Relaxed structures: amorphous Si55Y36Ca9 oxynitride with 53% N

A learned potential made each cell by melting and quenching, and DFT then relaxed it at 0 K.

A cell of the glass, with its volume free (Ca4N32O28Si24Y16), relaxed in r2SCAN+rVV10:
104
Lattice="11.0291 0 0 0 11.0291 0 0 0 11.0291" pbc="T T T"
O 5.581 8.553 0.33
Y 0.141 4.821 0.45
O 0.529 7.011 0.457
O 7.488 1.597 0.569
N 7.075 6.056 0.711
N 9.175 8.382 0.698
Y 8.889 10.625 0.661
O 1.713 10.663 1.132
Y 5.062 0.5 1.157
Si 2.232 3.122 1.188
Si 4.045 5.354 1.298
N 0.584 2.781 1.523
N 2.459 4.764 1.633
Y 1.947 8.468 1.818
O 8.193 3.782 1.905
Si 5.189 8.213 1.873
N 3.41 2.165 2.044
Si 6.971 4.965 1.959
N 4.206 6.86 2.016
N 5.373 4.339 2.073
O 7.09 10.726 2.206
O 10.167 5.377 2.378
N 4.208 9.533 2.388
N 9.884 0.427 2.603
Y 9.007 7.458 2.833
Y 1.24 1.051 2.93
Y 8.156 1.774 2.854
Si 4.588 3.058 2.941
N 6.556 8.1 2.97
O 10.712 8.891 3.095
Si 8.996 4.566 3.223
O 5.678 1.797 3.275
O 1.848 7.014 3.366
Si 6.882 9.675 3.438
N 7.617 5.531 3.503
Y 1.131 4.852 3.711
Si 10.01 10.219 3.754
O 9.501 3.367 4.142
Y 5.377 6.131 4.133
Si 4.042 9.66 4.096
O 8.427 9.532 4.16
O 4.306 3.911 4.295
N 2.526 10.425 4.255
N 5.704 10.328 4.558
O 1.461 2.769 4.675
O 10.431 6.276 4.731
Si 5.919 1.006 4.828
Si 2.37 7.3 4.869
O 7.543 1.389 4.97
N 3.949 8.08 5.027
N 10.86 10.806 5.119
Si 1.355 10.028 5.429
N 2.381 5.709 5.504
N 1.162 8.289 5.623
Ca 10.625 2.141 5.676
Si 10.831 7.24 5.96
N 5.13 1.692 6.082
Y 3.251 3.094 6.078
N 5.926 6.654 6.337
Ca 7.359 8.832 6.379
Si 4.575 7.704 6.71
Y 6.955 2.727 6.87
N 9.542 7.974 6.855
N 1.749 10.434 7.02
Si 2.157 5.864 7.189
N 0.514 6.468 7.46
O 5.15 9.027 7.483
O 8.126 10.63 7.505
O 5.412 4.229 7.57
N 8.022 4.74 7.625
Si 6.442 5.575 7.603
O 0.324 1.575 7.736
N 3.29 7.086 7.706
O 2.402 4.419 7.841
Y 10.314 10.4 7.827
Si 1.825 0.801 7.989
N 3.149 1.76 7.959
Ca 4.867 0.22 8.097
Si 10.173 7.201 8.26
Y 1.777 8.655 8.331
N 6.993 1.636 8.83
Si 7.936 0.236 9.014
N 6.353 6.413 9.095
Si 8.744 4.763 9.152
Y 3.797 3.454 9.273
N 10.699 8.515 9.26
N 1.388 0.019 9.474
N 9.402 6.358 9.609
N 9.479 0.447 9.687
O 9.9 3.778 9.776
Ca 4.254 7.467 9.879
O 7.211 10.16 9.99
Y 0.104 1.87 10.073
O 7.246 4.029 10.126
Si 6.791 2.374 10.345
Y 7.405 7.968 10.386
O 2.079 3.124 10.549
Si 6.184 5.401 10.456
O 2.5 8.793 10.519
O 3.922 10.973 10.47
O 5.224 2.373 10.697
N 4.503 5.241 10.672
Si 10.3 7.695 10.703
Si 2.397 10.465 10.676

A cell of the glass, with its volume free (Ca4N31O28Si24Y15), relaxed in r2SCAN+rVV10:
102
Lattice="11.0484 0 0 0 11.0484 0 0 0 11.0484" pbc="T T T"
Si 3.383 7.015 0.026
N 4.603 2.273 0.104
O 9.935 9.738 0.092
Si 0.429 10.36 0.119
O 1.261 3.4 0.189
Y 2.265 1.502 0.492
O 9.482 7.171 0.453
O 2.724 8.334 0.669
N 3.049 5.532 0.768
Si 5.191 0.904 0.958
Si 9.075 8.605 0.998
N 8.836 4.103 1.143
N 7.482 9.111 1.14
O 6.79 1.125 1.153
Si 7.42 5.082 1.494
N 1.38 10.447 1.53
Y 4.285 3.904 1.65
O 9.696 1.555 2.001
O 6.377 3.874 2.036
Si 2.152 9.012 2.005
O 4.138 0.686 2.19
Y 1.304 4.75 2.21
Si 9.352 3.097 2.415
N 2.45 2.677 2.547
O 9.73 9.084 2.481
Y 8.158 11.008 2.492
N 7.176 6.183 2.77
N 1.09 7.859 2.821
Y 6.032 8.436 2.84
O 10.718 3.657 3.178
N 3.446 8.809 3.241
O 6.146 10.508 3.286
Ca 0.518 1.304 3.416
Si 3.479 1.62 3.415
O 9.822 6.669 3.493
Si 10.598 8.112 3.491
O 8.35 2.985 3.724
Si 8.248 6.614 4.045
Si 2.316 7.557 4.041
N 4.784 2.618 4.099
N 2.464 5.892 4.249
Y 6.68 4.178 4.278
N 2.737 0.471 4.482
N 7.686 8.151 4.59
Si 3.234 9.859 4.712
N 8.338 10.92 4.819
N 10.426 8.849 5.047
Y 6.132 0.388 5.162
N 8.092 5.522 5.325
N 2.067 8.692 5.329
Si 8.714 9.347 5.286
Y 9.845 3.88 5.381
Si 4.136 3.245 5.549
O 0.054 1.971 5.553
N 4.606 9.851 5.728
N 2.538 3.55 5.777
Si 2.005 5.176 5.774
N 0.359 5.26 6.17
Si 0.631 8.87 6.276
N 5.165 4.478 6.407
Ca 9.614 0.725 6.508
Y 1.904 1.469 6.545
O 4.663 2.029 6.644
O 8.324 2.714 6.606
Y 7.63 7.155 6.888
O 8.593 9.182 6.948
O 5.213 7.467 6.982
N 2.907 6.054 7.146
Si 4.584 5.928 7.239
Si 4.568 9.096 7.225
N 0.672 10.344 7.178
Si 10.958 5.99 7.64
N 0.651 7.616 7.561
Si 5.152 3.312 7.784
O 9.358 6.37 7.827
N 3.051 8.933 8.038
Si 2.265 7.406 8.077
Si 8.067 2.4 8.202
O 5.559 9.94 8.232
Si 1.857 10.212 8.472
N 6.368 2.506 8.583
O 3.792 3.325 8.643
N 2.513 0.691 8.703
N 8.876 1.023 8.744
O 5.275 5.557 8.705
Ca 9.806 9.9 8.787
Y 4.617 0.921 9.062
N 0.189 5.069 9.056
O 8.549 3.644 9.226
O 7.2 7.278 9.239
O 2.554 6.844 9.608
Y 2.242 4.585 9.696
O 1.023 9.61 9.799
Y 9.152 5.691 9.95
Si 6.037 6.335 9.982
Ca 10.414 2.657 10.092
Y 6.278 9.164 10.272
O 0.326 0.841 10.714
Y 6.996 2.921 10.823
N 5.004 7.416 10.762
N 6.83 5.245 10.948
O 4.927 10.717 10.959

A cell of the glass, with its volume free (Ca4N32O28Si24Y16), relaxed in r2SCAN+rVV10:
104
Lattice="11.0468 0 0 0 11.0468 0 0 0 11.0468" pbc="T T T"
Ca 5.406 2.8 0.002
Y 8.776 8.179 0.202
O 6.982 6.615 0.337
Si 5.734 10.933 0.548
Y 1.66 7.466 0.721
N 4.141 7.768 0.787
Y 9.854 2.704 1.137
N 2.613 2.812 1.08
O 2.207 5.496 1.204
O 6.529 9.594 1.161
O 8.276 4.379 1.272
O 11.039 0.794 1.353
O 4.698 4.619 1.443
O 5.467 0.992 1.692
Si 3.108 4.288 1.782
O 2.549 10.749 1.828
N 10.42 7.346 1.962
Y 5.638 6.499 2.195
N 8.936 9.862 2.311
Si 9.922 0.262 2.528
N 8.82 1.535 2.727
Y 3.893 9.322 2.665
Si 7.253 9.343 2.658
Y 1.724 1.441 2.838
N 7.767 7.702 2.804
N 0.029 3.405 3.033
Ca 9.377 5.293 3.038
O 1.834 8.23 2.995
Si 9.369 8.314 2.954
Si 0.446 7.426 3.311
O 2.717 4.052 3.375
Y 6.802 1.272 3.556
N 10.986 0.146 3.848
N 6.204 9.986 3.763
Si 1.131 4.387 3.857
N 4.301 7.081 3.881
O 6.127 3.286 4.109
N 0.747 6.015 4.095
N 10.424 8.396 4.329
Y 9.889 2.318 4.865
O 6.361 5.649 4.982
N 3.769 9.763 4.985
Si 10.816 9.962 4.989
N 2.6 1.384 5.099
N 8.76 4.441 5.078
Si 7.111 4.153 5.164
Si 4.861 6.194 5.171
Y 2.571 7.768 5.245
Si 5.449 10.103 5.308
O 7.968 1.532 5.458
N 1.19 3.918 5.539
O 5.46 0.701 5.57
O 3.844 4.931 5.633
Y 4.61 2.681 5.73
Si 2.762 10.845 5.84
N 1.257 9.914 6.038
Si 1.685 2.368 6.167
Ca 10.565 5.863 6.226
N 9.801 10.393 6.285
Si 2.376 4.859 6.512
O 4.628 7.077 6.544
N 6.558 3.451 6.698
N 6.076 9.351 6.718
N 0.373 1.552 6.789
Si 7.589 2.029 6.974
N 1.837 6.371 6.977
Si 0.153 10.926 7.112
N 2.767 3.275 7.266
O 3.254 0.045 7.375
Y 8.422 9.028 7.357
O 8.904 2.81 7.562
O 10.053 7.619 7.599
Si 5.629 7.921 7.555
O 7.001 7.021 7.772
N 7.235 0.782 8.045
Y 7.878 4.88 7.994
Y 0.952 8.099 8.342
O 10.261 4.83 8.362
Y 5.13 10.928 8.388
Y 10.686 2.516 8.739
N 0.318 10.468 8.726
Si 3.152 2.724 8.832
O 4.595 2.036 8.961
N 4.853 8.214 9.018
Si 7.98 0.451 9.507
N 1.829 1.991 9.627
N 8.512 9.796 9.563
O 3.136 4.131 9.814
N 6.831 4.386 9.894
Si 10.682 5.355 9.854
Si 10.119 10.464 9.88
O 0.594 6.649 9.975
N 9.486 1.076 10.083
Ca 4.91 5.95 10.09
O 2.404 8.839 10.11
O 9.188 5.933 10.407
Si 4.084 8.754 10.42
O 6.748 0.703 10.596
N 0.228 3.964 10.634
Si 1.839 3.351 10.731
N 4.413 10.439 10.664
Y 1.934 11.002 10.792
Si 7.751 5.203 11.012
O 10.754 9.429 10.992

A cell of the glass, with its volume free (Ca4N31O28Si24Y15), relaxed in r2SCAN+rVV10:
102
Lattice="10.9671 0 0 0 10.9671 0 0 0 10.9671" pbc="T T T"
O 0.338 6.346 0.061
O 9.463 9.875 0.105
Y 2.519 5.758 0.261
N 5.13 7.485 0.32
N 4.121 10.331 0.33
Ca 10.879 2.441 0.387
Y 7.43 8.311 0.526
Si 3.903 8.649 0.494
O 7.25 3.9 0.629
N 4.578 4.188 0.589
Si 8.678 4.745 0.593
N 8.784 6.366 1.137
N 5.586 1.642 1.156
Si 10.425 6.902 1.378
N 0.151 8.518 1.465
Si 5.003 0.115 1.642
O 9.345 3.732 1.726
Si 10.025 9.812 1.78
Y 2.076 10.44 1.807
Si 4.942 3.063 1.89
O 3.324 8.462 2.026
N 6.24 9.974 2.04
N 10.798 0.368 2.09
Y 7.702 2.135 2.064
O 2.552 5.34 2.422
Ca 5.078 5.906 2.446
N 0.837 2.956 2.481
O 3.495 2.955 2.721
N 8.736 9.2 2.688
O 10.928 6.228 2.791
N 3.907 0.315 2.915
N 6.05 3.59 3.126
Si 2.153 3.866 3.054
Si 0.132 1.578 3.287
Si 7.365 9.972 3.296
Y 1.719 7.455 3.5
Y 10.182 4.375 3.624
O 1.968 9.6 3.776
O 7.675 0.559 3.905
Y 4.417 9.383 3.932
O 3.972 7.147 4.045
N 9.711 2.195 4.122
O 1.228 1.13 4.464
O 6.649 9.121 4.49
Y 3.43 1.632 4.586
N 1.92 3.96 4.749
Ca 8.092 7.527 4.916
O 8.617 5.072 5.026
Si 8.696 1.233 5.112
O 6.036 6.28 5.182
Y 6.447 4.027 5.304
Si 4.577 6.912 5.545
N 1.033 7.929 5.498
Y 1.104 10.158 5.692
O 3.637 10.744 5.754
N 9.694 0.124 5.935
O 4.31 3.357 5.85
Si 2.973 4.342 6.032
O 7.719 2.178 6.079
O 4.451 8.416 6.203
Ca 0.473 2.514 6.332
N 3.526 5.94 6.384
Si 9.043 5.153 6.648
N 9.722 6.768 6.742
Si 0.361 7.514 6.905
Si 4.117 9.816 7.027
N 9.963 3.914 7.303
Si 9.361 10.282 7.345
N 8.036 9.128 7.351
O 1.2 0.782 7.49
N 7.541 5.093 7.479
N 2.164 4.234 7.566
N 10.543 8.988 7.793
Si 2.702 5.937 7.894
Si 9.131 7.912 7.919
O 2.719 9.752 7.936
N 5.42 10.316 7.892
N 1.267 6.842 8.197
Y 8.097 2.938 8.354
Si 6.621 9.25 8.379
N 6.12 7.596 8.575
Si 2.072 0.162 8.7
O 9.18 0.358 8.655
Si 7.324 6.25 8.724
Y 0.082 4.973 8.993
O 3.272 1.205 9.071
Y 3.447 3.367 9.234
N 3.743 5.867 9.236
N 5.887 2.873 9.295
N 8.733 7.086 9.297
Si 5.152 6.717 9.738
Y 5.344 0.662 9.783
N 7.141 10.02 9.881
N 6.414 5.572 9.968
Y 0.626 8.533 9.988
O 1.258 10.684 10.036
O 9.344 4.146 10.16
Si 8.544 10.921 10.162
O 1.553 3.91 10.339
Si 5.98 4.038 10.527
O 2.616 8.069 10.616
O 8.515 1.375 10.929

A cell of the glass, with its volume free (Ca4N32O28Si24Y16), relaxed in r2SCAN+rVV10:
104
Lattice="11.0846 0 0 0 11.0846 0 0 0 11.0846" pbc="T T T"
N 8.655 2.137 0.091
N 7.344 4.453 0.332
O 5.158 5.885 0.271
N 3.897 1.771 0.616
O 8.032 9.355 0.739
O 10.017 4.565 0.756
O 1.511 2.948 0.926
N 3.438 8.571 0.875
Y 6.19 2.316 1.009
Si 1.814 7.974 1.008
Si 6.923 10.497 1.048
Ca 3.318 4.734 1.137
Si 6.247 5.289 1.413
Si 0.754 10.797 1.441
O 10.264 0.215 1.503
Si 9.03 1.416 1.611
N 1.605 6.345 1.637
Si 2.671 1.968 1.719
N 0.866 9.142 1.949
N 5.495 10.01 1.926
N 7.579 0.621 2.169
N 5.395 4.051 2.217
Si 4.308 8.89 2.314
N 1.74 0.706 2.363
N 7.092 6.33 2.436
O 10.296 6.884 2.464
Ca 9.315 8.894 2.53
N 9.392 2.641 2.732
Y 8.959 5.103 2.735
Y 0.454 3.009 3.043
O 2.782 2.971 3.065
Si 0.65 6.362 3.113
N 4.744 7.508 3.307
Si 1.413 9.032 3.577
Si 6.433 7.262 3.702
N 3.155 9.372 3.668
N 7.461 8.679 3.998
Y 6.41 10.8 4.049
O 4.605 1.047 4.105
Y 4.713 3.239 4.099
N 0.105 5.025 4.103
N 1.655 7.401 4.126
Si 3.424 7.755 4.413
Y 2.686 0.383 4.613
N 0.49 9.934 4.575
O 0.011 1.508 4.848
Y 8.605 2.273 4.763
N 8.709 4.421 5.083
O 6.524 2.625 5.222
N 9.695 7.139 5.299
Si 10.525 10.927 5.322
N 8.834 10.979 5.256
Si 9.98 5.464 5.445
N 6.69 6.745 5.374
Si 8.141 7.761 5.356
O 4.417 4.513 5.952
N 3.767 7.404 5.998
O 2.151 2.044 6.306
Y 6.795 4.624 6.27
Si 0.589 1.738 6.438
O 6.378 10.535 6.387
Ca 0.915 7.362 6.501
O 3.449 10.632 6.512
Si 7.982 10.397 6.64
Si 3.742 5.857 6.731
O 8.067 8.709 6.803
N 0.034 0.186 6.914
O 10.623 2.825 7.004
N 10.336 5.389 7.229
Y 5.761 8.121 7.243
N 2.223 5.581 7.354
Y 4.398 2.259 7.457
O 7.655 6 7.856
O 4.819 6.093 7.991
Si 3.205 10.317 8.04
N 8.581 11.034 8.091
Si 10.596 3.944 8.193
N 6.216 3.127 8.334
Si 10.252 0.083 8.39
Si 9.144 5.807 8.418
O 1.759 9.631 8.423
O 3.231 3.368 8.846
Si 2.288 4.714 8.77
O 4.261 9.297 8.756
O 3.345 0.635 8.914
Y 7.57 1.557 9.247
N 9.16 4.168 9.206
O 10.848 1.3 9.256
N 0.789 4.051 9.255
O 10.486 9.754 9.274
Y 6.324 5.13 9.436
O 6.241 7.7 9.404
O 9.622 6.864 9.533
Ca 8.244 8.742 9.706
Si 0.913 9.452 9.817
Y 1.72 2.023 9.972
Y 4.134 7.391 10.041
O 2.679 5.6 10.117
N 1.186 7.988 10.512
N 6.378 0.267 10.721
Y 0.311 5.87 10.748
Si 8.87 3.813 10.941
O 1.305 10.725 10.9
Y 4.273 10.787 10.937

A cell of the glass, with its volume free (Ca4N32O28Si24Y16), relaxed in r2SCAN+rVV10:
104
Lattice="11.1049 0 0 0 11.1049 0 0 0 11.1049" pbc="T T T"
Y 7.084 0.226 0.046
N 0.957 4.485 0.072
N 5.499 5.862 0.093
Y 6.467 3.483 0.212
Si 9.765 1.72 0.264
Si 1.88 6.035 0.269
O 5.4 9.545 0.341
O 8.044 5.411 0.395
Si 4.075 5.246 0.565
O 9.902 8.604 0.57
Ca 3.361 1.112 0.784
N 9.654 0.162 0.916
O 10.527 6.167 1.038
O 7.266 7.799 0.987
O 4.394 3.745 1.15
N 10.06 3.052 1.371
O 1.772 2.413 1.608
Si 0.606 3.541 1.561
N 2.944 5.975 1.629
Si 6.245 9.033 1.639
O 7.14 10.37 2.033
O 7.493 2.854 2.144
Y 8.925 6.702 2.268
Si 8.996 3.095 2.775
Y 3.132 3.828 2.941
O 4.234 1.721 2.994
N 0.794 4.165 3.143
N 5.667 8.424 3.078
Y 9.028 10.787 3.304
N 9.143 4.657 3.61
Ca 3.665 7.37 3.591
O 2.163 0.274 3.709
Ca 6.339 1.82 3.726
O 6.965 6.169 3.752
N 9.367 1.953 3.934
N 8.583 8.294 3.992
Si 6.873 7.833 4.114
N 1.802 8.639 4.16
Si 3.411 1.197 4.298
Si 10.829 4.882 4.251
N 10.953 6.591 4.263
Si 1.298 10.172 4.509
Y 0.439 1.874 4.648
N 10.816 10.713 4.595
O 4.26 4.894 4.721
Si 7.861 5.138 4.749
O 2.624 2.575 4.804
O 7.468 0.429 5.062
Si 9.63 7.4 5.144
N 6.859 3.79 5.24
Si 1.004 7.584 5.21
N 4.311 0.498 5.501
O 6.337 8.113 5.616
N 0.095 4.108 5.746
Si 5.408 4.496 5.896
N 8.648 6.176 5.86
Y 8.521 2.226 6.075
Y 6.121 10.238 6.094
O 1.728 10.603 6.122
Y 2.422 4.429 6.226
N 2.282 6.84 6.246
N 10.764 8.152 6.227
O 3.888 9.258 6.506
Si 3.277 10.82 6.649
O 5.928 5.735 6.8
Y 10.42 10.378 6.836
N 0.221 1.708 6.98
O 4.419 3.692 6.998
O 8.191 9.446 7.209
Si 11.016 3.388 7.338
Si 3.162 7.957 7.301
Y 7.443 7.283 7.36
N 8.797 0.793 7.898
N 9.435 3.507 8.061
Ca 0.504 6.818 8.064
N 3.356 0.284 8.195
O 4.519 7.575 8.18
N 1.169 4.252 8.275
Si 7.854 10.55 8.437
N 6.169 10.866 8.391
N 2.152 8.567 8.482
Y 4.915 1.866 8.674
Y 5.074 5.53 8.867
Y 1.316 0.901 8.953
Si 9.27 2.041 8.984
O 6.023 3.666 9.24
O 7.037 6.85 9.43
Y 4.394 9.615 9.387
O 10.026 6.661 9.649
N 0.069 9.967 9.673
O 2.706 2.51 9.834
Si 1.956 3.965 9.79
N 8.36 9.997 9.93
N 10.741 2.018 9.993
Si 1.524 9.087 9.955
N 3.075 5.285 10.174
Y 9.799 4.505 10.336
N 8.301 2.213 10.466
O 2.578 10.147 10.675
O 5.321 1.47 10.839
N 1.218 7.54 10.822
Si 9.824 10.043 10.77
Si 6.966 6.569 11.015
Si 10.644 7.318 11.01
